Relaxed structures from a DFT study of C on Si's site near the interface of nitrided SiO2 on 4H-SiC(11-20)

They can include metastable forms and reference structures, such as a clean host or a free molecule. Learned potentials proposed many of the starting structures, and made any amorphous part.

A periodic cell (C69H4N12O60Si106, charge +1, net moment 1 μB), relaxed in r2SCAN:
251
Lattice="10.6618 0 0 0 10.0772 0 0.2082 1.0451 27.3764" pbc="T T T"
C 2.726 2.129 0.546
Si 2.619 0.145 0.588
Si 0.953 2.885 0.618
Si 8.032 0.447 0.686
Si 9.908 5.345 0.693
Si 6.387 7.804 0.746
C 6.357 9.675 0.719
Si 6.28 2.862 0.766
N 0.861 4.658 0.844
Si 4.643 5.295 0.786
N 7.867 2.187 0.874
N 6.256 4.613 0.904
Si 0.861 7.852 0.851
N 0.976 9.6 0.878
N 4.794 7.037 0.974
N 9.87 7.112 1.15
C 0.06 2.141 2.132
C 8.949 4.606 2.137
C 3.633 9.664 2.114
Si 0.097 0.255 2.195
Si 5.396 0.264 2.19
C 5.363 2.15 2.232
Si 3.592 2.743 2.188
Si 8.917 2.738 2.177
C 3.6 4.649 2.208
Si 7.21 5.241 2.215
Si 1.836 5.274 2.184
C 1.912 7.154 2.2
C 7.509 7.179 2.206
Si 3.709 7.766 2.197
C 8.961 9.958 2.183
C 9.05 7.337 2.307
C 9.757 7.22 3.613
Si 2.736 0.22 3.708
C 2.705 2.122 3.718
Si 0.932 2.752 3.724
C 0.951 4.656 3.738
Si 9.831 5.218 3.716
Si 0.977 7.797 3.719
C 0.947 9.684 3.744
C 6.297 9.691 3.726
Si 8.058 0.273 3.76
C 8.059 2.172 3.76
Si 6.27 2.772 3.761
C 6.294 4.676 3.759
Si 4.503 5.283 3.758
C 4.565 7.184 3.756
Si 6.369 7.803 3.756
Si 0.069 0.242 5.29
Si 5.399 0.241 5.276
C 0.058 2.138 5.269
C 5.387 2.139 5.283
Si 3.607 2.756 5.276
Si 8.947 2.764 5.296
C 3.614 4.648 5.282
C 8.949 4.665 5.269
Si 1.838 5.276 5.287
Si 7.168 5.287 5.303
C 1.836 7.173 5.261
C 7.182 7.178 5.299
Si 3.637 7.804 5.281
Si 8.931 7.814 5.265
C 3.622 9.689 5.259
C 8.951 9.695 5.273
C 2.724 2.138 6.815
C 8.056 2.144 6.825
Si 0.949 2.76 6.821
Si 6.276 2.764 6.827
C 0.951 4.65 6.817
C 6.281 4.653 6.825
Si 4.502 5.281 6.829
Si 9.844 5.287 6.819
C 4.504 7.178 6.822
C 9.847 7.181 6.779
Si 0.961 7.805 6.814
Si 6.279 7.808 6.829
C 0.955 9.691 6.823
C 6.283 9.694 6.811
Si 2.731 10.322 6.817
Si 8.061 10.324 6.826
C 8.948 4.654 8.35
C 1.843 7.177 8.342
C 7.177 7.18 8.345
Si 8.953 7.803 8.344
C 5.388 2.142 8.352
C 10.722 2.138 8.354
Si 3.612 2.764 8.368
Si 8.946 2.764 8.372
C 3.614 4.652 8.358
Si 1.838 5.282 8.362
Si 7.172 5.287 8.366
Si 3.619 7.804 8.367
C 3.616 9.693 8.355
C 8.953 9.691 8.353
Si 0.067 10.322 8.376
Si 5.393 10.326 8.356
C 2.72 2.139 9.909
C 8.052 2.141 9.905
Si 0.941 2.758 9.907
Si 6.274 2.768 9.895
C 0.946 4.647 9.892
C 6.281 4.656 9.895
Si 4.506 5.286 9.9
Si 9.832 5.279 9.9
C 4.516 7.183 9.898
C 9.846 7.175 9.872
Si 0.962 7.799 9.889
Si 6.294 7.806 9.89
C 0.955 9.689 9.919
C 6.286 9.693 9.878
Si 2.731 10.321 9.912
Si 8.064 10.323 9.902
C 10.712 2.133 11.438
C 5.39 2.152 11.421
C 8.931 4.645 11.441
C 3.626 4.661 11.431
Si 1.84 5.271 11.431
Si 7.158 5.29 11.441
C 1.856 7.178 11.408
C 7.185 7.186 11.413
Si 3.637 7.803 11.45
Si 8.972 7.804 11.421
C 8.948 9.695 11.438
Si 5.407 10.328 11.417
Si 3.6 2.769 11.459
Si 8.928 2.751 11.465
C 3.619 9.7 11.452
Si 10.726 10.312 11.479
C 9.894 7.175 12.949
C 2.674 2.148 13.034
C 8.028 2.13 13.038
Si 0.898 2.725 13.013
Si 6.258 2.775 12.984
C 0.937 4.629 12.973
C 6.272 4.665 13.016
Si 4.488 5.294 12.999
Si 9.85 5.287 12.959
C 4.559 7.176 13.01
Si 1.002 7.792 12.971
Si 6.326 7.802 12.977
C 6.301 9.696 12.951
Si 2.713 10.341 13.007
Si 8.078 10.303 13.013
C 0.958 9.68 13.076
N 2.02 7.108 14.232
N 10.583 2.007 14.323
N 5.231 2.144 14.256
N 3.497 4.629 14.308
N 7.33 7.141 14.272
N 9.019 9.583 14.346
Si 1.886 5.374 14.413
Si 8.942 7.821 14.435
Si 5.354 10.457 14.376
Si 8.999 2.769 14.541
Si 3.649 2.876 14.471
C 9.004 4.672 14.543
Si 7.246 5.382 14.472
Si 3.595 7.824 14.48
C 3.656 9.689 14.48
Si 10.608 10.331 14.572
H 3.147 10.045 15.387
O 6.353 10.106 15.583
O 0.92 5.157 15.728
O 9.653 7.115 15.741
H 8.416 2.271 15.805
O 6.468 4.927 15.814
Si 9.981 5.504 15.919
O 4.189 7.313 15.9
O 3.139 2.521 15.991
O 0.453 9.892 16.085
O 4.154 4.675 17.119
Si 5.737 5.04 17.235
Si 6.389 10.007 17.168
Si 3.325 3.321 17.41
O 9.523 5.062 17.407
Si 4.632 7.586 17.431
O 5.127 9.111 17.625
O 7.769 9.33 17.595
Si 0.536 9.97 17.724
O 6.399 1.406 17.772
O 5.835 6.557 17.772
O 0.389 1.445 18.116
O 1.887 3.587 18.068
O 6.396 3.987 18.262
O 1.957 9.438 18.291
O 4.202 2.496 18.505
O 3.407 7.321 18.45
O 10.078 9.147 18.576
Si 5.81 2.551 18.718
Si 0.932 2.669 19
Si 9.848 5.019 18.99
Si 8.524 9.278 19.015
O 0.409 6.039 19.317
Si 2.74 8.485 19.349
O 10.301 3.532 19.435
O 7.891 8.017 19.8
O 8.594 5.481 19.92
O 8.253 10.581 19.955
O 3.955 9.253 20.088
O 6.269 2.295 20.231
O 1.807 2.175 20.264
O 1.777 7.886 20.509
Si 0.647 6.768 20.747
Si 8.419 6.859 20.779
Si 7.183 1.182 20.972
O 9.889 7.376 21.258
Si 4.553 9.757 21.494
O 6.143 10.111 21.487
Si 2.363 1.837 21.723
O 3.753 1.04 21.807
O 1.031 5.679 21.896
O 7.437 6.65 22.045
O 8.017 1.956 22.134
O 1.193 0.969 22.45
O 2.67 3.162 22.614
O 9.65 4.106 22.628
O 4.253 8.608 22.599
O 6.968 4.233 22.93
Si 8.286 3.285 23.024
Si 10.83 5.118 23.148
Si 6.808 5.807 23.29
O 5.272 6.31 23.575
Si 4.855 7.866 23.895
O 10.19 6.328 23.984
Si 1.013 10.841 24.038
Si 2.326 3.37 24.176
O 1.17 4.477 24.237
O 6.275 8.55 24.189
O 10.117 10.784 24.388
O 1.808 9.533 24.52
O 8.534 2.821 24.571
O 7.67 5.992 24.668
O 1.713 2.011 24.81
O 8.882 8.273 24.926
O 7.554 10.534 25.013
O 3.596 3.777 25.082
Si 9.084 6.676 25.074
Si 8.879 1.365 25.163
O 3.86 8.121 25.175
Si 7.441 8.945 25.189
Si 2.706 9.097 25.779
Si 4.053 4.011 26.604
O 9.518 6.212 26.579
O 3.315 10.384 26.638
O 7.083 8.39 26.667
O 9.185 1.331 26.751
O 5.604 3.486 26.822
H 0.399 3.622 26.771
O 1.658 8.358 26.806
O 4.149 5.639 26.858
H 6.008 10.982 27.185

A periodic cell (C69H4N12O60Si106, charge +1, net moment 1 μB), relaxed in r2SCAN:
251
Lattice="10.6618 0 0 0 10.0772 0 0.2082 1.0451 27.3764" pbc="T T T"
Si 2.651 0.169 0.588
C 2.742 2.115 0.556
Si 0.957 2.803 0.624
Si 9.998 5.293 0.639
N 10.119 7.038 0.748
Si 1.003 7.823 0.707
Si 6.278 7.84 0.744
C 6.282 9.689 0.712
Si 7.998 0.327 0.755
Si 6.289 2.849 0.793
Si 4.633 5.284 0.791
N 1.015 9.578 0.835
N 7.855 2.088 0.934
N 0.907 4.555 0.85
N 6.261 4.62 0.918
N 4.724 7.03 0.973
C 10.672 2.053 2.122
C 8.954 4.64 2.091
C 3.61 9.659 2.132
Si 0.056 0.15 2.173
Si 5.36 0.274 2.207
C 5.345 2.155 2.248
Si 3.58 2.747 2.196
Si 8.913 2.744 2.169
C 3.596 4.644 2.217
Si 1.826 5.245 2.185
Si 7.222 5.309 2.214
C 1.863 7.135 2.198
C 7.387 7.285 2.23
Si 3.66 7.758 2.206
C 8.913 9.479 2.228
C 8.729 7.962 2.529
C 9.67 7.285 3.543
Si 2.706 0.229 3.709
C 2.674 2.131 3.717
C 8.057 2.147 3.746
Si 0.888 2.743 3.709
C 0.901 4.665 3.725
Si 9.773 5.302 3.67
Si 0.909 7.819 3.697
C 0.928 9.687 3.74
C 6.257 9.71 3.748
Si 8.029 0.252 3.781
Si 6.261 2.78 3.763
C 6.293 4.684 3.754
Si 4.491 5.278 3.761
C 4.507 7.182 3.769
Si 6.272 7.835 3.786
C 8.925 4.677 5.246
C 1.78 7.178 5.245
Si 0.047 0.25 5.286
Si 5.363 0.263 5.289
C 10.696 2.141 5.27
C 5.363 2.156 5.286
Si 3.578 2.766 5.274
Si 8.928 2.775 5.287
C 3.584 4.655 5.28
Si 1.799 5.279 5.27
Si 7.145 5.294 5.3
C 7.146 7.192 5.294
Si 3.582 7.811 5.284
Si 8.893 7.836 5.291
C 3.588 9.699 5.264
C 8.925 9.704 5.291
Si 8.032 0.264 6.837
C 2.7 2.146 6.816
C 8.031 2.158 6.822
Si 0.925 2.767 6.818
Si 6.25 2.778 6.829
C 0.924 4.656 6.811
C 6.253 4.666 6.824
Si 4.471 5.288 6.826
Si 9.815 5.287 6.803
C 4.467 7.186 6.819
C 9.817 7.183 6.778
Si 0.931 7.81 6.808
Si 6.245 7.817 6.832
C 0.927 9.696 6.822
C 6.255 9.705 6.816
Si 2.702 10.331 6.82
C 8.923 4.663 8.343
C 1.815 7.184 8.337
C 7.148 7.188 8.344
Si 8.922 7.813 8.346
C 10.698 2.145 8.353
C 5.364 2.151 8.354
Si 3.587 2.771 8.369
Si 8.922 2.773 8.369
C 3.588 4.66 8.357
Si 1.812 5.288 8.356
Si 7.146 5.294 8.362
Si 3.591 7.812 8.367
C 3.591 9.701 8.357
C 8.927 9.699 8.356
Si 5.367 10.336 8.36
Si 10.704 10.329 8.375
C 2.697 2.147 9.911
C 8.03 2.148 9.905
Si 0.918 2.765 9.905
Si 6.251 2.775 9.895
C 0.923 4.654 9.888
C 6.258 4.664 9.893
Si 4.482 5.292 9.897
Si 9.809 5.285 9.894
C 4.492 7.19 9.896
C 9.822 7.182 9.869
Si 0.939 7.806 9.886
Si 6.268 7.814 9.891
C 0.932 9.695 9.917
C 6.263 9.701 9.88
Si 2.708 10.328 9.914
Si 8.041 10.331 9.906
C 10.692 2.139 11.438
C 5.369 2.159 11.421
C 3.605 4.667 11.43
C 8.911 4.652 11.436
Si 1.82 5.277 11.426
Si 7.138 5.297 11.437
C 1.834 7.184 11.404
C 7.164 7.193 11.411
Si 3.616 7.81 11.449
Si 8.95 7.811 11.42
C 8.928 9.701 11.438
Si 5.385 10.335 11.42
Si 3.58 2.775 11.46
Si 8.909 2.757 11.463
C 3.598 9.707 11.454
Si 10.706 10.319 11.479
C 9.876 7.18 12.946
C 8.009 2.136 13.036
C 2.657 2.154 13.04
Si 0.881 2.731 13.013
Si 6.241 2.781 12.981
C 0.92 4.635 12.969
C 6.255 4.671 13.01
Si 4.47 5.299 12.997
Si 9.834 5.292 12.953
C 4.541 7.182 13.008
Si 0.984 7.798 12.969
Si 6.307 7.807 12.976
C 6.282 9.702 12.953
Si 2.696 10.347 13.01
Si 8.06 10.308 13.014
C 0.941 9.686 13.074
N 2.004 7.114 14.229
N 10.565 2.012 14.322
N 5.216 2.151 14.254
N 3.482 4.634 14.309
N 7.313 7.146 14.27
N 9.002 9.587 14.345
Si 1.873 5.379 14.408
Si 8.926 7.825 14.435
Si 5.341 10.465 14.38
Si 8.982 2.775 14.537
Si 3.636 2.882 14.476
C 8.989 4.677 14.536
Si 7.232 5.386 14.463
Si 3.579 7.829 14.479
C 3.642 9.695 14.484
Si 10.592 10.336 14.568
H 3.131 10.048 15.391
O 6.349 10.129 15.585
O 0.91 5.158 15.723
O 9.638 7.114 15.738
H 8.398 2.28 15.802
O 6.455 4.924 15.8
Si 9.971 5.503 15.911
O 4.179 7.314 15.896
O 3.148 2.523 16.003
O 0.443 9.895 16.076
O 4.16 4.678 17.13
Si 5.743 5.045 17.229
Si 6.396 10.01 17.169
Si 3.345 3.316 17.425
O 9.527 5.045 17.397
Si 4.639 7.588 17.421
O 5.129 9.116 17.612
O 7.769 9.315 17.592
Si 0.537 9.962 17.714
O 6.423 1.401 17.793
O 5.848 6.565 17.754
O 0.397 1.434 18.122
O 1.908 3.57 18.089
O 6.42 3.996 18.247
O 1.963 9.426 18.264
O 4.235 2.502 18.519
O 3.427 7.32 18.453
O 10.084 9.13 18.562
Si 5.846 2.564 18.725
Si 0.948 2.65 19.012
Si 9.873 5.008 18.976
Si 8.532 9.267 19.01
O 0.434 6.035 19.29
Si 2.752 8.493 19.334
O 10.323 3.526 19.439
O 7.898 8.012 19.808
O 8.62 5.474 19.9
O 8.281 10.579 19.94
O 3.956 9.287 20.062
O 6.336 2.337 20.234
O 1.815 2.14 20.276
O 1.795 7.891 20.496
Si 0.671 6.764 20.721
Si 8.446 6.844 20.766
Si 7.227 1.196 20.963
O 9.916 7.374 21.231
O 6.157 10.144 21.45
Si 4.579 9.759 21.469
Si 2.36 1.82 21.745
O 3.737 0.999 21.852
O 1.056 5.669 21.863
O 7.488 6.588 22.036
O 8.08 1.92 22.144
O 1.169 0.992 22.488
O 4.367 8.562 22.539
O 2.687 3.153 22.617
O 9.719 4.066 22.654
O 7.042 4.175 22.972
Si 8.366 3.231 23.058
Si 0.216 5.122 23.136
Si 6.874 5.756 23.293
O 5.344 6.281 23.568
Si 5.016 7.866 23.834
O 10.21 6.34 23.938
O 6.476 8.493 24.078
Si 1.076 10.845 24.082
Si 2.36 3.391 24.18
O 1.243 4.538 24.234
O 2.001 9.598 24.498
O 10.212 10.679 24.529
O 8.645 2.746 24.596
O 7.723 5.961 24.672
O 1.706 2.06 24.832
O 3.641 3.761 25.083
Si 9.141 6.617 25.089
O 4.111 8.239 25.142
O 8.958 8.221 25.091
O 7.621 10.489 25.059
Si 8.953 1.302 25.24
Si 7.502 8.899 25.226
Si 2.944 9.189 25.736
O 9.581 6.046 26.547
Si 4.069 4.002 26.613
O 3.445 10.504 26.617
O 6.996 8.386 26.677
O 9.198 1.264 26.846
H 0.422 3.545 26.766
O 5.622 3.486 26.841
O 2.008 8.359 26.766
O 4.151 5.629 26.86
H 5.964 11.065 27.185

A periodic cell (C69H4N12O60Si106, charge +2), relaxed in r2SCAN:
251
Lattice="10.6618 0 0 0 10.0772 0 0.2082 1.0451 27.3764" pbc="T T T"
C 2.71 2.158 0.538
Si 2.625 0.187 0.569
Si 0.918 2.9 0.616
Si 7.995 0.4 0.667
Si 9.88 5.414 0.748
Si 6.233 7.86 0.661
C 6.283 9.719 0.671
Si 6.276 2.866 0.767
Si 4.624 5.291 0.765
Si 0.881 7.924 0.824
N 0.991 9.646 0.85
N 7.864 2.142 0.905
N 6.255 4.627 0.891
N 0.822 4.691 0.866
N 4.701 7.044 0.926
N 9.825 7.302 1.149
C 8.8 7.965 1.801
C 0.018 2.102 2.124
C 7.425 7.283 2.081
C 8.933 9.505 2.086
C 3.614 9.67 2.103
Si 0.05 0.206 2.163
Si 5.367 0.282 2.178
C 5.349 2.162 2.226
Si 3.579 2.755 2.179
Si 8.912 2.756 2.18
C 3.592 4.657 2.2
C 8.943 4.66 2.165
Si 1.821 5.273 2.197
Si 7.215 5.323 2.178
C 1.863 7.16 2.207
Si 3.668 7.77 2.184
Si 2.728 0.223 3.694
Si 8.054 0.194 3.707
C 2.703 2.113 3.708
C 8.073 2.109 3.729
Si 0.927 2.721 3.717
Si 6.281 2.769 3.74
C 0.966 4.611 3.744
C 6.309 4.69 3.732
Si 4.509 5.278 3.746
C 4.559 7.182 3.73
Si 6.352 7.83 3.705
C 0.934 9.683 3.732
C 6.277 9.698 3.708
Si 9.855 5.21 3.773
Si 1.015 7.81 3.765
C 9.995 7.064 4.003
C 3.621 9.685 5.246
Si 0.068 0.228 5.286
Si 5.399 0.247 5.264
C 0.058 2.115 5.269
C 5.395 2.141 5.269
Si 3.61 2.746 5.265
Si 8.941 2.72 5.289
C 3.627 4.637 5.275
C 8.938 4.609 5.287
Si 1.85 5.247 5.288
Si 7.173 5.273 5.287
C 1.885 7.151 5.297
C 7.185 7.173 5.258
Si 3.668 7.802 5.275
Si 8.928 7.816 5.308
C 8.947 9.681 5.259
C 2.728 2.125 6.806
C 8.052 2.122 6.823
Si 0.952 2.741 6.818
Si 6.277 2.755 6.82
C 0.956 4.63 6.817
C 6.287 4.644 6.816
Si 9.844 5.244 6.823
Si 4.508 5.266 6.824
C 9.864 7.144 6.813
C 4.516 7.165 6.818
Si 0.976 7.79 6.826
Si 6.285 7.799 6.809
C 0.955 9.673 6.818
C 6.279 9.683 6.797
Si 2.733 10.31 6.81
Si 8.053 10.315 6.818
C 5.39 2.131 8.344
C 7.177 7.166 8.333
C 3.617 9.681 8.348
C 8.951 9.676 8.345
Si 5.393 10.316 8.348
C 10.723 2.121 8.351
Si 8.946 2.744 8.37
Si 3.614 2.75 8.363
C 3.618 4.639 8.352
C 8.948 4.633 8.357
Si 1.842 5.263 8.363
Si 7.173 5.27 8.36
C 1.852 7.16 8.351
Si 3.626 7.794 8.364
Si 8.938 7.799 8.364
Si 0.069 10.307 8.373
C 2.722 2.127 9.904
C 8.053 2.127 9.904
Si 0.942 2.743 9.906
Si 6.274 2.755 9.89
C 0.949 4.632 9.892
C 6.284 4.644 9.89
Si 4.507 5.271 9.896
Si 9.834 5.259 9.902
C 4.519 7.169 9.894
C 9.85 7.157 9.868
Si 0.967 7.79 9.894
Si 6.292 7.796 9.885
C 0.955 9.676 9.916
C 6.286 9.682 9.87
Si 2.733 10.309 9.908
Si 8.061 10.313 9.901
C 5.392 2.141 11.416
C 10.714 2.121 11.438
C 3.628 4.649 11.428
C 8.934 4.632 11.443
Si 1.841 5.257 11.432
Si 7.159 5.276 11.439
C 1.858 7.165 11.408
C 7.186 7.174 11.404
Si 8.966 7.798 11.426
C 3.62 9.688 11.449
C 8.95 9.683 11.431
Si 5.407 10.318 11.414
Si 8.929 2.737 11.466
Si 3.601 2.757 11.458
Si 3.641 7.793 11.45
Si 10.729 10.303 11.48
C 9.897 7.163 12.938
C 6.303 9.686 12.946
C 2.677 2.139 13.033
C 8.03 2.121 13.038
Si 0.9 2.714 13.016
Si 6.259 2.765 12.982
C 0.94 4.618 12.974
C 6.276 4.655 13.012
Si 4.489 5.283 12.998
Si 9.851 5.273 12.964
C 4.561 7.166 13.008
Si 1.006 7.787 12.976
Si 6.327 7.794 12.976
Si 2.717 10.332 13.008
Si 8.077 10.296 13.013
C 0.959 9.671 13.075
N 2.025 7.099 14.227
N 10.583 1.998 14.322
N 5.232 2.135 14.251
N 3.498 4.619 14.303
N 7.335 7.132 14.264
N 9.024 9.572 14.335
Si 1.89 5.365 14.416
Si 8.942 7.815 14.439
Si 5.361 10.45 14.38
Si 9.001 2.761 14.546
Si 3.651 2.867 14.477
C 9.007 4.665 14.549
Si 7.246 5.371 14.474
Si 3.6 7.816 14.485
C 3.661 9.681 14.48
Si 10.614 10.325 14.578
H 3.155 10.035 15.389
O 6.369 10.107 15.58
O 0.924 5.152 15.727
O 9.665 7.112 15.731
H 8.414 2.258 15.805
O 6.46 4.931 15.809
Si 9.987 5.5 15.93
O 4.191 7.304 15.9
O 3.144 2.516 15.994
O 0.447 9.884 16.086
O 4.149 4.677 17.111
Si 5.731 5.044 17.236
Si 6.389 10.013 17.171
Si 3.322 3.324 17.417
O 9.53 5.08 17.419
Si 4.629 7.588 17.434
O 5.123 9.116 17.606
O 7.769 9.343 17.605
Si 0.528 9.976 17.729
O 6.384 1.413 17.769
O 5.832 6.56 17.772
O 0.372 1.455 18.1
O 1.877 3.59 18.058
O 6.397 3.991 18.255
O 1.954 9.453 18.286
O 3.401 7.333 18.449
O 4.198 2.509 18.517
O 10.075 9.154 18.584
Si 5.808 2.56 18.722
Si 0.92 2.674 18.992
Si 9.849 5.032 19.008
Si 8.521 9.293 19.029
O 0.415 6.043 19.346
Si 2.738 8.504 19.347
O 10.294 3.539 19.437
O 7.883 8.034 19.813
O 8.593 5.499 19.93
O 8.256 10.598 19.967
O 3.959 9.28 20.068
O 1.795 2.171 20.25
O 6.277 2.315 20.233
O 1.776 7.913 20.511
Si 0.649 6.795 20.765
Si 8.417 6.876 20.789
Si 7.186 1.205 20.981
O 9.886 7.399 21.269
Si 4.548 9.779 21.48
O 6.137 10.138 21.491
Si 2.349 1.846 21.711
O 3.742 1.057 21.803
O 1.034 5.732 21.938
O 8.021 1.986 22.144
O 7.442 6.665 22.06
O 1.181 0.975 22.441
O 2.641 3.176 22.601
O 4.23 8.617 22.569
O 9.646 4.158 22.651
Si 8.291 3.315 23.035
O 6.966 4.253 22.959
Si 10.831 5.16 23.182
Si 6.806 5.829 23.303
O 5.269 6.33 23.581
Si 4.85 7.89 23.861
Si 1.002 10.854 24.026
O 10.201 6.354 24.056
O 6.273 8.592 24.112
Si 2.316 3.38 24.166
O 1.177 4.502 24.257
O 10.106 10.787 24.384
O 1.801 9.55 24.52
O 8.553 2.849 24.584
O 7.662 6.03 24.689
O 1.691 2.026 24.803
O 8.857 8.324 24.936
O 7.527 10.58 24.997
Si 8.872 1.38 25.15
O 3.6 3.762 25.068
Si 9.064 6.73 25.099
Si 7.404 8.989 25.144
O 3.881 8.163 25.162
Si 2.724 9.132 25.761
Si 4.047 4.018 26.585
O 9.464 6.341 26.646
O 6.985 8.431 26.611
O 3.325 10.425 26.622
O 9.169 1.311 26.749
O 5.6 3.497 26.823
H 0.368 3.661 26.762
O 4.135 5.644 26.837
O 1.691 8.387 26.811
H 5.947 11.102 27.156
